Relaxed structures from a DFT study of randomly placed interstitial H atoms in Rh (Fm-3m); 5.8 per 100 lattice sites

They can include metastable forms, forms that only their symmetry keeps from distorting, and reference structures, such as a clean host or a free molecule. Many lattices were held, and may come from another functional. Learned potentials proposed many of the starting structures, and made any amorphous part.

A periodic cell (12 H and 208 Rh atoms), relaxed in PBEsol with the lattice free:
220
Lattice="3.7916 -9.4638 9.4659 3.7878 -7.5817 -11.3683 13.2567 5.6779 0.0053" pbc="T T T"
Rh 5.671 -7.569 -9.467
Rh 7.571 -5.687 -9.471
Rh 11.364 -5.718 -9.476
Rh 9.437 -3.799 -9.477
H 11.358 -3.785 -9.478
Rh 13.296 -3.79 -9.469
Rh 17.046 -3.785 -9.47
Rh 15.155 -1.894 -9.467
Rh 5.683 -9.454 -7.584
Rh 9.436 -9.433 -7.576
Rh 3.788 -7.57 -7.583
Rh 7.569 -7.568 -7.574
Rh 11.367 -7.54 -7.571
Rh 5.674 -5.686 -7.579
Rh 9.463 -5.692 -7.569
Rh 13.261 -5.682 -7.566
Rh 17.051 -5.674 -7.606
Rh 7.572 -3.835 -7.574
Rh 15.149 -3.78 -7.575
Rh 13.267 -1.889 -7.567
Rh 15.151 -0.004 -7.573
Rh 11.367 -3.792 -7.538
Rh 5.719 -11.36 -5.676
Rh 7.57 -9.458 -5.671
Rh 5.683 -7.573 -5.684
Rh 9.465 -7.571 -5.673
Rh 13.263 -7.579 -5.672
Rh 17.042 -7.615 -5.671
Rh 3.788 -5.684 -5.689
Rh 7.572 -5.688 -5.68
Rh 11.366 -5.689 -5.681
Rh 15.116 -5.68 -5.678
H 17.046 -5.68 -5.669
Rh 5.673 -3.804 -5.68
Rh 9.471 -3.798 -5.677
Rh 13.265 -3.785 -5.681
Rh 17.047 -3.746 -5.68
Rh 11.368 -1.89 -5.681
Rh 15.151 -1.891 -5.682
Rh 13.259 -0.002 -5.681
Rh 15.15 1.882 -5.682
Rh 9.465 -11.373 -5.634
Rh 11.372 -9.47 -5.636
Rh 7.578 -1.904 -5.643
Rh 9.47 -13.265 -3.783
Rh 7.575 -11.366 -3.781
Rh 11.367 -11.371 -3.785
Rh 15.158 -11.365 -3.788
Rh 5.69 -9.464 -3.784
Rh 9.468 -9.472 -3.786
Rh 13.264 -9.477 -3.784
Rh 17.049 -9.48 -3.781
Rh 3.791 -7.573 -3.793
Rh 7.574 -7.579 -3.79
Rh 11.365 -7.585 -3.793
Rh 15.151 -7.59 -3.778
Rh 18.947 -7.586 -3.774
Rh 5.68 -5.686 -3.795
Rh 9.46 -5.693 -3.799
Rh 13.267 -5.693 -3.793
Rh 3.786 -3.797 -3.796
Rh 7.571 -3.798 -3.793
Rh 11.366 -3.786 -3.831
Rh 15.151 -3.783 -3.786
Rh 5.68 -1.902 -3.788
Rh 9.466 -1.889 -3.796
Rh 13.268 -1.887 -3.799
Rh 7.581 -0.006 -3.779
Rh 11.367 0.001 -3.793
Rh 15.153 -0.001 -3.792
Rh 13.257 1.889 -3.79
Rh 17.048 -5.687 -3.747
Rh 7.578 -17.039 -1.9
Rh 9.466 -15.151 -1.898
Rh 7.577 -13.258 -1.895
Rh 11.362 -13.261 -1.901
Rh 15.159 -13.256 -1.938
Rh 5.684 -11.367 -1.895
Rh 9.465 -11.368 -1.898
Rh 13.259 -11.36 -1.904
Rh 17.061 -11.358 -1.899
Rh 7.574 -9.476 -1.897
Rh 11.363 -9.475 -1.901
Rh 15.159 -9.473 -1.896
Rh 18.944 -9.473 -1.89
Rh 5.684 -7.579 -1.904
Rh 9.459 -7.589 -1.906
Rh 13.269 -7.589 -1.902
Rh 17.051 -7.584 -1.892
Rh 3.79 -5.68 -1.909
Rh 7.57 -5.69 -1.906
Rh 11.363 -5.723 -1.935
Rh 15.156 -5.692 -1.897
Rh 1.888 -3.793 -1.909
Rh 5.686 -3.797 -1.909
Rh 9.424 -3.785 -1.907
H 11.359 -3.789 -1.904
Rh 13.304 -3.785 -1.907
Rh 17.05 -3.794 -1.895
Rh 3.787 -1.897 -1.938
Rh 7.574 -1.892 -1.903
Rh 11.365 -1.855 -1.904
Rh 15.156 -1.892 -1.903
Rh 5.686 0.003 -1.9
Rh 9.467 0.004 -1.9
Rh 13.264 0.002 -1.901
Rh 11.365 1.897 -1.897
Rh 13.255 3.783 -1.893
Rh 7.576 -15.148 -0.006
Rh 9.462 -13.265 -0.012
Rh 7.573 -11.368 -0.01
Rh 11.363 -11.364 -0.043
Rh 15.162 -11.321 -0.004
Rh 5.688 -9.48 -0.013
Rh 9.459 -9.474 -0.015
Rh 13.269 -9.465 -0.008
Rh 17.057 -9.468 0
Rh 3.794 -7.577 -0.05
Rh 7.57 -7.584 -0.013
Rh 11.366 -7.619 -0.006
Rh 15.162 -7.584 -0.002
Rh 18.94 -7.582 0
Rh 5.69 -5.682 -0.018
Rh 9.422 -5.688 -0.002
H 11.365 -5.693 -0.003
Rh 13.306 -5.695 0.002
Rh 17.05 -5.694 -0.003
Rh 3.786 -3.819 -0.014
Rh 7.575 -3.79 -0.01
Rh 11.365 -3.755 0.027
Rh 15.154 -3.799 -0.009
Rh 1.851 -1.888 -0.005
H 3.776 -1.883 -0.01
Rh 5.715 -1.888 -0.01
Rh 9.458 -1.891 -0.008
Rh 13.272 -1.894 -0.01
Rh 3.784 0.043 0
Rh 7.576 0.006 -0.011
Rh 11.365 0.003 -0.04
Rh 15.146 0.005 -0.017
Rh 5.677 1.892 -0.006
Rh 9.473 1.896 -0.013
Rh 13.262 1.897 -0.007
Rh 11.368 3.791 -0.002
Rh 7.572 -13.262 1.885
Rh 5.687 -11.371 1.886
Rh 9.429 -11.37 1.887
H 11.359 -11.368 1.888
Rh 13.295 -11.356 1.897
Rh 7.569 -9.482 1.881
Rh 15.162 -9.463 1.893
Rh 11.373 -9.442 1.89
H 3.791 -7.58 1.887
Rh 5.72 -7.582 1.88
Rh 9.459 -7.587 1.858
Rh 13.274 -7.584 1.896
Rh 17.052 -7.581 1.893
Rh 7.576 -5.683 1.876
Rh 11.372 -5.683 1.926
Rh 15.157 -5.692 1.892
Rh 3.786 -5.643 1.878
Rh 1.887 -3.781 1.887
Rh 5.684 -3.794 1.851
Rh 9.467 -3.789 1.888
Rh 13.266 -3.8 1.895
Rh 17.056 -3.842 1.887
Rh 3.778 -1.879 1.92
Rh 7.581 -1.889 1.85
Rh 11.368 -1.928 1.895
Rh 15.12 -1.904 1.858
Rh 5.679 0.018 1.891
Rh 9.442 0.008 1.888
H 11.361 0.007 1.894
Rh 13.29 0.007 1.886
Rh 11.366 1.934 1.897
Rh 7.572 -11.37 3.783
Rh 5.69 -9.485 3.79
Rh 9.464 -9.507 3.791
Rh 13.272 -9.464 3.793
Rh 3.825 -7.58 3.823
Rh 7.542 -7.58 3.789
H 9.47 -7.592 3.792
Rh 11.407 -7.578 3.793
Rh 15.159 -7.576 3.786
Rh 5.687 -5.71 3.793
Rh 9.476 -5.652 3.793
Rh 13.264 -5.687 3.792
Rh 17.052 -5.692 3.789
Rh 3.752 -3.781 3.791
H 5.677 -3.788 3.798
Rh 7.611 -3.823 3.788
Rh 11.37 -3.796 3.797
Rh 15.151 -3.841 3.795
H 7.578 -1.892 3.802
Rh 9.508 -1.899 3.8
Rh 13.226 -1.907 3.8
H 15.152 -1.9 3.805
Rh 11.36 0 3.826
Rh 15.152 0.036 3.796
Rh 5.683 -11.366 5.672
Rh 7.572 -9.474 5.682
Rh 5.687 -7.576 5.694
Rh 9.473 -7.572 5.721
Rh 13.265 -7.572 5.683
Rh 3.79 -5.68 5.703
Rh 7.578 -5.683 5.7
Rh 11.376 -5.676 5.692
Rh 15.157 -5.686 5.685
Rh 9.481 -3.792 5.699
Rh 13.258 -3.799 5.693
Rh 17.055 -3.803 5.694
Rh 11.366 -1.9 5.698
Rh 15.156 -1.9 5.731
Rh 5.679 -9.459 7.567
Rh 3.793 -7.573 7.583
Rh 7.574 -7.569 7.575
Rh 11.371 -7.573 7.573
Rh 9.471 -5.673 7.577
Rh 13.267 -5.679 7.575
Rh 15.158 -3.791 7.582

A periodic cell (12 H and 208 Rh atoms), relaxed in PBEsol with the lattice free:
220
Lattice="3.789 -7.5764 -11.3632 -11.3663 3.7879 -7.5749 7.5784 11.3652 -3.7879" pbc="T T T"
Rh -1.934 3.789 -20.827
Rh 0.006 5.718 -20.834
Rh -5.679 -1.905 -18.954
Rh -3.785 0 -18.979
Rh -1.894 1.895 -18.938
Rh -3.791 3.79 -18.933
Rh -0.005 3.792 -18.902
Rh -1.901 5.689 -18.925
Rh 1.901 5.694 -18.937
Rh 0.009 7.57 -18.931
Rh -5.675 -3.795 -17.05
Rh -0.005 1.888 -17.053
Rh 3.745 1.879 -17.059
Rh 1.892 3.795 -17.086
Rh 5.684 3.828 -17.087
Rh 3.784 5.7 -17.059
Rh -7.529 -1.908 -17.043
Rh -3.78 -1.938 -17.05
Rh -5.71 0.001 -17.045
H -3.787 -0.007 -17.047
Rh -1.852 -0.003 -17.049
Rh -3.786 1.935 -17.044
Rh -1.896 3.792 -17.044
Rh -3.786 5.68 -17.04
Rh -0.008 5.694 -17.046
Rh -1.894 7.575 -17.037
Rh 1.898 7.579 -17.045
Rh 0.004 9.433 -17.038
Rh -3.786 -3.793 -15.155
Rh -0.005 -3.791 -15.163
Rh -1.887 -1.908 -15.152
Rh 1.892 -1.898 -15.159
Rh -7.567 0.006 -15.174
Rh 0.003 -0.006 -15.154
Rh 7.618 3.787 -15.152
Rh -5.675 5.677 -15.152
Rh 5.678 5.724 -15.151
Rh -3.776 7.564 -15.154
Rh -5.676 -1.911 -15.149
Rh -3.785 -0.001 -15.119
Rh 3.778 -0.015 -15.145
Rh -5.679 1.909 -15.148
Rh -1.889 1.897 -15.147
Rh 1.891 1.85 -15.15
Rh 5.682 1.853 -15.111
Rh -3.787 3.789 -15.147
Rh -0.046 3.788 -15.149
H 1.859 3.793 -15.149
Rh 3.777 3.795 -15.14
H 5.699 3.787 -15.145
Rh -1.896 5.684 -15.147
Rh 1.89 5.727 -15.147
Rh -0.001 7.578 -15.144
Rh 3.781 7.58 -15.149
Rh -1.895 9.466 -15.143
Rh 1.898 9.465 -15.141
Rh 0.002 -5.681 -13.28
Rh -1.898 -3.79 -13.271
Rh 1.896 -3.787 -13.308
Rh -3.793 -1.907 -13.263
Rh 0 -1.9 -13.275
Rh 3.796 -1.892 -13.265
Rh 7.573 -1.895 -13.256
Rh -5.647 -0.001 -13.256
Rh -1.891 -0.002 -13.296
Rh 1.901 -0.005 -13.263
Rh -3.793 1.907 -13.261
Rh 0.001 1.895 -13.259
Rh -5.677 3.792 -13.252
Rh -1.897 3.791 -13.255
Rh -3.782 5.678 -13.257
Rh -0.007 5.689 -13.25
Rh -5.673 7.525 -13.251
Rh -1.885 7.571 -13.256
Rh 1.89 7.581 -13.252
Rh -3.744 9.465 -13.256
Rh 0.003 9.47 -13.252
Rh -1.889 11.369 -13.256
H -7.573 0.007 -13.243
Rh 5.681 -0.009 -13.249
Rh -7.576 1.94 -13.249
Rh 3.788 1.878 -13.24
Rh 7.58 1.886 -13.242
Rh 9.474 3.749 -13.249
Rh 1.89 3.786 -13.214
Rh 5.682 3.787 -13.208
Rh 3.783 5.697 -13.239
Rh 7.538 5.684 -13.239
H 9.471 5.681 -13.249
Rh 5.672 7.58 -13.246
Rh 3.777 9.464 -13.247
Rh 1.902 -5.716 -11.406
Rh -0.04 -3.784 -11.373
H 1.895 -3.784 -11.372
Rh 3.836 -3.783 -11.377
Rh -1.904 -1.935 -11.368
Rh 1.906 -1.861 -11.372
Rh 5.682 -1.885 -11.37
Rh -3.829 0.001 -11.36
H -1.903 0.007 -11.36
Rh 0.035 0.004 -11.398
Rh 3.801 0.002 -11.362
Rh -9.475 1.906 -11.354
Rh -5.68 1.908 -11.353
Rh -1.901 1.944 -11.365
Rh 1.906 1.898 -11.365
Rh 5.686 1.891 -11.355
Rh -7.575 3.793 -11.356
Rh -3.792 3.794 -11.36
Rh -0.001 3.792 -11.363
Rh 3.789 3.785 -11.359
Rh -5.679 5.679 -11.359
Rh -1.893 5.681 -11.365
Rh 1.889 5.686 -11.363
Rh 5.681 5.686 -11.356
Rh -3.776 7.564 -11.36
Rh 0.003 7.574 -11.364
Rh 3.783 7.582 -11.363
Rh -1.881 9.461 -11.367
Rh 1.893 9.472 -11.363
Rh -3.778 11.371 -11.397
Rh 0.006 11.364 -11.367
Rh -1.882 13.264 -11.372
Rh -7.577 0.003 -11.319
Rh 7.575 3.782 -11.348
Rh 9.468 5.674 -11.322
Rh 7.566 7.584 -11.349
Rh -5.686 9.462 -11.329
Rh -0.005 -1.928 -9.452
Rh 3.803 -1.881 -9.463
Rh -5.684 0.002 -9.462
H -0.004 0.005 -9.459
Rh 1.938 0.005 -9.461
Rh 5.686 0.002 -9.467
Rh -7.575 1.899 -9.465
Rh -3.8 1.908 -9.461
Rh 0.004 1.943 -9.458
Rh 3.796 1.893 -9.469
Rh -9.465 3.79 -9.473
Rh -5.684 3.791 -9.467
Rh -1.902 3.795 -9.464
Rh 1.891 3.784 -9.475
Rh 5.693 3.777 -9.474
Rh -7.573 5.68 -9.472
Rh -3.787 5.682 -9.469
Rh -0.005 5.682 -9.473
Rh 3.786 5.682 -9.51
Rh 7.58 5.682 -9.468
Rh -5.681 7.572 -9.471
Rh -1.89 7.571 -9.474
Rh 1.886 7.58 -9.481
Rh 5.688 7.588 -9.476
Rh 9.435 7.583 -9.462
Rh -3.784 9.429 -9.47
Rh 0.001 9.467 -9.476
Rh 3.791 9.476 -9.477
H -3.784 11.36 -9.469
Rh -1.853 11.365 -9.474
Rh 1.895 11.368 -9.476
Rh 0.005 13.26 -9.477
Rh 1.896 -3.753 -9.432
Rh -1.934 0.003 -9.428
Rh -1.906 -1.901 -7.564
Rh 1.896 -1.885 -7.564
Rh -3.796 0.001 -7.57
Rh 3.794 0.005 -7.571
Rh -5.684 1.892 -7.576
Rh -1.904 1.905 -7.565
Rh 1.899 1.9 -7.566
Rh 3.786 3.74 -7.583
Rh -11.35 3.78 -7.588
Rh -7.572 3.784 -7.581
Rh -3.793 3.789 -7.575
Rh -0.008 3.789 -7.57
Rh -5.675 5.675 -7.585
Rh -1.899 5.68 -7.577
Rh 1.849 5.679 -7.581
H 3.784 5.683 -7.579
Rh 5.721 5.681 -7.613
Rh -3.785 7.572 -7.579
Rh -0.012 7.57 -7.588
Rh 3.79 7.618 -7.593
Rh 7.585 7.589 -7.578
Rh -1.891 9.462 -7.579
Rh 1.892 9.473 -7.621
Rh 5.691 9.48 -7.586
Rh -0.005 11.374 -7.585
Rh 3.799 11.374 -7.591
Rh 0.003 0.004 -7.529
Rh -0.002 -1.889 -5.675
Rh -1.895 0.004 -5.68
Rh 1.897 0.006 -5.674
Rh -3.792 1.892 -5.688
Rh -0.001 1.899 -5.679
Rh 3.789 1.891 -5.676
Rh -5.68 3.782 -5.689
Rh -1.901 3.787 -5.685
Rh 1.883 3.778 -5.674
Rh -3.788 5.675 -5.688
Rh -0.012 5.677 -5.682
H 5.686 5.673 -5.675
Rh 1.882 7.541 -5.68
Rh -1.9 7.568 -5.688
Rh 5.692 7.62 -5.681
H 1.881 9.465 -5.685
Rh 3.832 9.47 -5.689
Rh 7.588 9.478 -5.688
Rh 5.694 11.366 -5.697
Rh 3.753 5.677 -5.646
Rh 0.006 0.006 -3.791
Rh -5.683 1.899 -3.801
Rh -1.893 1.893 -3.798
Rh 1.896 1.897 -3.787
Rh -0.001 3.787 -3.795
Rh 3.783 3.776 -3.779
Rh 1.884 5.676 -3.781
Rh 3.786 7.575 -3.775
Rh 5.684 9.474 -3.792
Rh 0.014 1.888 -1.909
Rh 1.895 3.788 -1.901

A periodic cell (12 H and 208 Rh atoms), relaxed in PBEsol with the lattice free:
220
Lattice="-0.0006 7.579 11.3663 0.0003 -11.3685 7.5774 15.1594 -0.0006 -0.0003" pbc="T T T"
Rh 0.005 0.005 0.036
Rh 3.793 0.001 0.002
Rh 7.575 -0.001 0.001
Rh 0.002 -1.897 1.861
Rh 3.791 -1.891 1.886
Rh 7.58 -1.897 1.89
Rh 11.366 -1.897 1.93
Rh 1.905 0.008 1.888
Rh 5.677 -0.003 1.884
Rh 9.474 -0.001 1.893
Rh 13.263 0.012 1.896
Rh 3.786 -3.797 3.743
Rh 5.688 -1.892 3.741
Rh 9.479 -5.683 3.787
Rh 13.258 -5.683 3.794
Rh 7.59 -3.797 3.775
Rh 11.367 -3.797 3.789
Rh 15.156 -3.828 3.788
Rh 1.923 -1.886 3.78
Rh 9.479 -1.901 3.785
Rh 13.227 -1.896 3.791
H 15.154 -1.89 3.795
Rh -0.001 0.042 3.792
Rh 3.779 0.009 3.78
Rh 7.588 -0.036 3.778
Rh 11.373 -0.001 3.79
Rh 1.894 1.9 3.79
Rh 5.635 1.891 3.779
H 7.575 1.891 3.789
Rh 9.523 1.887 3.78
Rh 13.267 1.895 3.793
Rh 1.896 -7.577 5.685
Rh 5.683 -7.573 5.689
Rh 9.481 -7.57 5.69
Rh 13.262 -7.578 5.684
Rh -0.001 -5.688 5.686
Rh 3.789 -5.725 5.682
Rh 7.587 -5.686 5.683
Rh 11.366 -5.683 5.683
Rh 1.858 -3.799 5.691
H 3.783 -3.797 5.695
Rh 5.723 -3.827 5.681
Rh 9.478 -3.794 5.682
Rh 13.256 -3.794 5.689
Rh 3.752 -1.857 5.689
H 5.687 -1.902 5.692
Rh 7.623 -1.897 5.682
Rh 11.37 -1.9 5.684
Rh 15.154 -1.892 5.724
Rh 1.891 0.013 5.693
Rh 5.674 0.03 5.692
Rh 9.49 -0.013 5.686
Rh 13.26 0.004 5.69
Rh 7.577 1.85 5.715
Rh 0 1.897 5.688
Rh 3.776 1.894 5.689
Rh 11.385 1.884 5.679
Rh 1.892 3.788 5.682
Rh 5.632 3.793 5.688
H 7.572 3.789 5.683
Rh 13.272 3.786 5.679
Rh 13.263 -5.685 7.539
Rh 11.367 -11.331 7.582
Rh 1.904 -9.469 7.583
Rh 5.679 -9.472 7.579
Rh 9.476 -9.469 7.58
Rh 13.263 -9.468 7.581
Rh 0.009 -7.584 7.573
Rh 3.79 -7.58 7.579
Rh 7.579 -7.571 7.576
Rh 11.364 -7.583 7.572
Rh 1.892 -5.693 7.582
Rh 5.691 -5.69 7.585
Rh 9.474 -5.681 7.572
Rh 0.003 -3.789 7.577
Rh 3.785 -3.796 7.625
Rh 7.589 -3.794 7.584
Rh 11.362 -3.782 7.571
Rh 1.887 -1.887 7.592
Rh 5.691 -1.89 7.625
Rh 9.479 -1.898 7.579
Rh 13.261 -1.893 7.576
Rh 3.778 0.01 7.592
Rh 7.584 -0.006 7.591
Rh 11.377 -0.007 7.576
Rh 15.158 0.004 7.577
Rh 9.488 1.843 7.586
Rh 1.89 1.896 7.58
Rh 5.669 1.886 7.594
Rh 13.272 1.887 7.576
Rh 0.004 3.781 7.574
Rh 3.782 3.786 7.584
Rh 7.539 3.789 7.615
H 9.473 3.78 7.587
Rh 11.415 3.782 7.577
Rh 7.578 -9.473 9.432
Rh 11.376 5.684 9.439
Rh 0.006 -9.471 9.471
Rh 3.787 -9.471 9.468
Rh 11.371 -9.472 9.471
Rh 1.897 -7.583 9.469
Rh 5.674 -7.571 9.463
Rh 9.481 -7.57 9.463
Rh 13.27 -7.615 9.47
Rh 0.04 -5.687 9.471
Rh 3.79 -5.69 9.473
Rh 7.578 -5.675 9.464
Rh 11.33 -5.68 9.468
H 13.258 -5.68 9.47
Rh 1.895 -3.79 9.474
Rh 5.689 -3.79 9.472
Rh 9.471 -3.781 9.467
Rh 13.264 -3.75 9.47
Rh 0.002 -1.889 9.468
Rh 3.79 -1.891 9.475
Rh 7.582 -1.896 9.476
Rh 11.364 -1.893 9.469
Rh 1.895 0.008 9.472
Rh 5.684 0.001 9.477
Rh 9.474 -0.008 9.474
Rh 13.266 0.002 9.468
Rh 0.003 1.894 9.472
Rh 3.787 1.897 9.476
Rh 7.571 1.88 9.482
Rh 11.379 1.881 9.473
Rh 1.9 3.784 9.472
Rh 5.675 3.786 9.48
Rh 9.47 3.778 9.506
Rh 13.273 3.775 9.464
Rh 0.006 5.638 9.468
Rh 3.791 5.677 9.475
Rh 7.566 5.689 9.481
Rh 7.575 -7.538 11.326
Rh 1.898 -1.891 11.324
Rh 13.263 -1.888 11.328
Rh 0.009 -7.587 11.372
Rh 3.783 -7.577 11.362
Rh 11.375 -7.581 11.364
Rh 1.898 -5.691 11.363
Rh 5.674 -5.675 11.357
Rh 9.48 -5.669 11.358
Rh 13.267 -5.686 11.397
Rh 0.009 -3.793 11.358
Rh 3.797 -3.797 11.358
Rh 7.578 -3.786 11.36
Rh 11.355 -3.784 11.364
Rh 5.685 -1.895 11.361
Rh 9.473 -1.892 11.36
Rh 0.001 0.018 11.353
Rh 3.797 0.007 11.358
Rh 7.579 0.001 11.365
Rh 11.362 0.007 11.357
Rh 1.897 1.898 11.362
Rh 5.683 1.895 11.365
Rh 9.47 1.888 11.367
Rh 13.269 1.893 11.362
Rh 11.371 3.744 11.364
Rh 0.004 3.783 11.367
Rh 3.79 3.79 11.365
Rh 7.572 3.783 11.366
Rh 1.907 5.676 11.37
Rh 5.683 5.683 11.365
Rh 9.431 5.684 11.367
H 11.368 5.671 11.374
Rh 13.295 5.674 11.37
Rh 9.52 -7.574 13.229
Rh 7.579 -1.893 13.22
Rh 0.005 -5.692 13.257
Rh 3.787 -5.686 13.258
Rh 11.376 -5.674 13.254
Rh 7.571 -5.638 13.253
Rh 1.901 -3.833 13.257
Rh 5.676 -3.796 13.253
Rh 9.479 -3.791 13.252
Rh 13.262 -3.825 13.259
Rh 0.001 -1.887 13.26
H 1.92 -1.89 13.26
Rh 3.832 -1.895 13.255
Rh 11.326 -1.889 13.259
H 13.239 -1.884 13.26
Rh 1.898 0.047 13.258
Rh 5.682 0.009 13.25
Rh 9.477 0.01 13.254
Rh 13.262 0.047 13.262
Rh 0.001 1.898 13.258
Rh 3.795 1.896 13.254
Rh 7.578 1.895 13.254
Rh 11.365 1.895 13.264
Rh 1.899 3.784 13.254
Rh 5.687 3.788 13.252
Rh 9.467 3.78 13.263
Rh 13.264 3.774 13.262
Rh 13.267 -5.694 15.146
Rh 0.004 -3.805 15.127
Rh 5.69 1.889 15.14
Rh 1.903 -5.697 15.15
Rh 5.669 -5.679 15.163
Rh 9.479 -5.641 15.159
Rh 3.797 -3.8 15.159
Rh 7.573 -3.824 15.161
Rh 11.365 -3.791 15.157
Rh 1.904 -1.886 15.188
Rh 5.649 -1.895 15.16
H 7.572 -1.889 15.151
Rh 9.507 -1.892 15.162
Rh 13.256 -1.885 15.189
Rh -0.001 0.018 15.166
Rh 3.796 0.009 15.156
Rh 7.582 0.04 15.155
Rh 11.362 0.012 15.163
Rh 1.891 1.89 15.151
H 0 -3.803 17.046
Rh 13.232 -3.789 17.044
Rh 0.001 -1.858 17.049
Rh 1.938 -3.794 17.051
Rh 5.677 -3.795 17.059
Rh 9.472 -3.787 17.056
Rh 3.793 -1.892 17.054
Rh 7.578 -1.892 17.09
Rh 11.366 -1.891 17.053
